Relaxed crystal structures

GaAl4N5 (Pmmm), relaxed in r2SCAN:
{"group": "Pmmm", "cell": {"a": 2.959, "b": 3.101, "c": 11.757}, "sites": [["Ga", "1a", 0, 0, 0], ["Al", "2q", 0, 0, 0.3948], ["Al", "2t", 0.5, 0.5, 0.2055], ["N", "1d", 0.5, 0, 0.5], ["N", "2r", 0, 0.5, 0.3026], ["N", "2s", 0.5, 0, 0.114]]}

GaAl4N5 (P21), relaxed in r2SCAN:
{"group": "P2_1", "cell": {"a": 5.405, "b": 5.027, "c": 8.256, "beta": 109.11}, "sites": [["Ga", "2a", 0.7339, 0, 0.8002], ["Al", "2a", 0.3337, -0.0003, -0.0003], ["Al", "2a", 0.5341, -0.0008, 0.3998], ["Al", "2a", 0.932, -0.0006, 0.2017], ["Al", "2a", 0.1328, -0.0008, 0.5986], ["N", "2a", 0.7347, 0.3903, 0.8004], ["N", "2a", 0.334, 0.3764, -0.0053], ["N", "2a", 0.5394, 0.3766, 0.4051], ["N", "2a", 0.9248, 0.3767, 0.2006], ["N", "2a", 0.1339, 0.3778, 0.5993]]}

GaAl4N5 (P63mc), relaxed in r2SCAN:
{"group": "P6_3mc", "cell": {"a": 3.122, "c": 25.127}, "sites": [["Ga", "2b", "1/3", "2/3", 0], ["Al", "2b", "1/3", "2/3", 0.6013], ["Al", "2b", "1/3", "2/3", 0.2002], ["Al", "2b", "1/3", "2/3", 0.7991], ["Al", "2b", "1/3", "2/3", 0.398], ["N", "2b", "1/3", "2/3", 0.0782], ["N", "2b", "1/3", "2/3", 0.6768], ["N", "2b", "1/3", "2/3", 0.2757], ["N", "2b", "1/3", "2/3", 0.8747], ["N", "2b", "1/3", "2/3", 0.4735]]}

GaAl4N5 (P3m1), relaxed in r2SCAN:
{"group": "P3m1", "cell": {"a": 3.122, "c": 100.422}, "sites": [["Ga", "1b", "1/3", "2/3", 0], ["Ga", "1c", "2/3", "1/3", 0.026], ["Ga", "1b", "1/3", "2/3", 0.052], ["Ga", "1c", "2/3", "1/3", 0.0781], ["Ga", "1b", "1/3", "2/3", 0.1041], ["Ga", "1c", "2/3", "1/3", 0.1301], ["Ga", "1b", "1/3", "2/3", 0.1561], ["Ga", "1c", "2/3", "1/3", 0.1822], ["Al", "1b", "1/3", "2/3", 0.2075], ["Al", "1c", "2/3", "1/3", 0.2323], ["Al", "1b", "1/3", "2/3", 0.257], ["Al", "1c", "2/3", "1/3", 0.2818], ["Al", "1b", "1/3", "2/3", 0.3065], ["Al", "1c", "2/3", "1/3", 0.3312], ["Al", "1b", "1/3", "2/3", 0.356], ["Al", "1c", "2/3", "1/3", 0.3807], ["Al", "1b", "1/3", "2/3", 0.4055], ["Al", "1c", "2/3", "1/3", 0.4302], ["Al", "1b", "1/3", "2/3", 0.4549], ["Al", "1c", "2/3", "1/3", 0.4797], ["Al", "1b", "1/3", "2/3", 0.5044], ["Al", "1c", "2/3", "1/3", 0.5292], ["Al", "1b", "1/3", "2/3", 0.5539], ["Al", "1c", "2/3", "1/3", 0.5787], ["Al", "1b", "1/3", "2/3", 0.6034], ["Al", "1c", "2/3", "1/3", 0.6281], ["Al", "1b", "1/3", "2/3", 0.6529], ["Al", "1c", "2/3", "1/3", 0.6776], ["Al", "1b", "1/3", "2/3", 0.7024], ["Al", "1c", "2/3", "1/3", 0.7271], ["Al", "1b", "1/3", "2/3", 0.7518], ["Al", "1c", "2/3", "1/3", 0.7766], ["Al", "1b", "1/3", "2/3", 0.8013], ["Al", "1c", "2/3", "1/3", 0.8261], ["Al", "1b", "1/3", "2/3", 0.8508], ["Al", "1c", "2/3", "1/3", 0.8756], ["Al", "1b", "1/3", "2/3", 0.9003], ["Al", "1c", "2/3", "1/3", 0.925], ["Al", "1b", "1/3", "2/3", 0.9498], ["Al", "1c", "2/3", "1/3", 0.9745], ["N", "1b", "1/3", "2/3", 0.0195], ["N", "1c", "2/3", "1/3", 0.0455], ["N", "1b", "1/3", "2/3", 0.0716], ["N", "1c", "2/3", "1/3", 0.0976], ["N", "1b", "1/3", "2/3", 0.1236], ["N", "1c", "2/3", "1/3", 0.1496], ["N", "1b", "1/3", "2/3", 0.1757], ["N", "1c", "2/3", "1/3", 0.2018], ["N", "1b", "1/3", "2/3", 0.2264], ["N", "1c", "2/3", "1/3", 0.2512], ["N", "1b", "1/3", "2/3", 0.2759], ["N", "1c", "2/3", "1/3", 0.3007], ["N", "1b", "1/3", "2/3", 0.3254], ["N", "1c", "2/3", "1/3", 0.3501], ["N", "1b", "1/3", "2/3", 0.3749], ["N", "1c", "2/3", "1/3", 0.3996], ["N", "1b", "1/3", "2/3", 0.4244], ["N", "1c", "2/3", "1/3", 0.4491], ["N", "1b", "1/3", "2/3", 0.4738], ["N", "1c", "2/3", "1/3", 0.4986], ["N", "1b", "1/3", "2/3", 0.5233], ["N", "1c", "2/3", "1/3", 0.5481], ["N", "1b", "1/3", "2/3", 0.5728], ["N", "1c", "2/3", "1/3", 0.5976], ["N", "1b", "1/3", "2/3", 0.6223], ["N", "1c", "2/3", "1/3", 0.647], ["N", "1b", "1/3", "2/3", 0.6718], ["N", "1c", "2/3", "1/3", 0.6965], ["N", "1b", "1/3", "2/3", 0.7213], ["N", "1c", "2/3", "1/3", 0.746], ["N", "1b", "1/3", "2/3", 0.7707], ["N", "1c", "2/3", "1/3", 0.7955], ["N", "1b", "1/3", "2/3", 0.8202], ["N", "1c", "2/3", "1/3", 0.845], ["N", "1b", "1/3", "2/3", 0.8697], ["N", "1c", "2/3", "1/3", 0.8945], ["N", "1b", "1/3", "2/3", 0.9192], ["N", "1c", "2/3", "1/3", 0.9439], ["N", "1b", "1/3", "2/3", 0.9687], ["N", "1c", "2/3", "1/3", 0.9934]]}

GaAl4N5 (Cc), relaxed in r2SCAN:
{"group": "Cc", "cell": {"a": 15.603, "b": 5.405, "c": 8.014, "beta": 141.15}, "sites": [["Ga", "4a", 0, 0.3333, 0], ["Al", "4a", 0.1997, 0.332, -0.0015], ["Al", "4a", 0.3984, 0.3341, -0.0032], ["Al", "4a", 0.6007, 0.3342, 0.0014], ["Al", "4a", 0.7998, 0.3329, 0], ["N", "4a", 0.1554, 0.334, 0.389], ["N", "4a", 0.3475, 0.3356, 0.3752], ["N", "4a", 0.5522, 0.3372, 0.3747], ["N", "4a", 0.7523, 0.3348, 0.3807], ["N", "4a", 0.9513, 0.3252, 0.3773]]}

GaAl4N5 (P21), relaxed in r2SCAN:
{"group": "P2_1", "cell": {"a": 6.241, "b": 5.028, "c": 13.602, "beta": 96.59}, "sites": [["Ga", "2a", 0.9665, 0.0003, 0.8661], ["Ga", "2a", 0.5668, 0, 0.2671], ["Al", "2a", 0.4668, -0.0004, 0.867], ["Al", "2a", 0.2674, -0.0004, 0.0665], ["Al", "2a", 0.7658, -0.0004, 0.0665], ["Al", "2a", 0.0669, -0.0004, 0.2676], ["Al", "2a", 0.3663, -0.0016, 0.4674], ["Al", "2a", 0.8674, -0.0017, 0.4674], ["Al", "2a", 0.1661, -0.0009, 0.6657], ["Al", "2a", 0.6667, -0.0008, 0.6654], ["N", "2a", 0.9666, 0.3906, 0.8663], ["N", "2a", 0.5666, 0.3903, 0.2669], ["N", "2a", 0.4673, 0.3763, 0.8692], ["N", "2a", 0.2714, 0.3764, 0.0653], ["N", "2a", 0.7613, 0.3764, 0.0654], ["N", "2a", 0.0677, 0.3764, 0.2703], ["N", "2a", 0.3671, 0.3778, 0.4673], ["N", "2a", 0.8663, 0.3776, 0.4666], ["N", "2a", 0.1606, 0.3763, 0.6647], ["N", "2a", 0.6717, 0.3764, 0.6646]]}
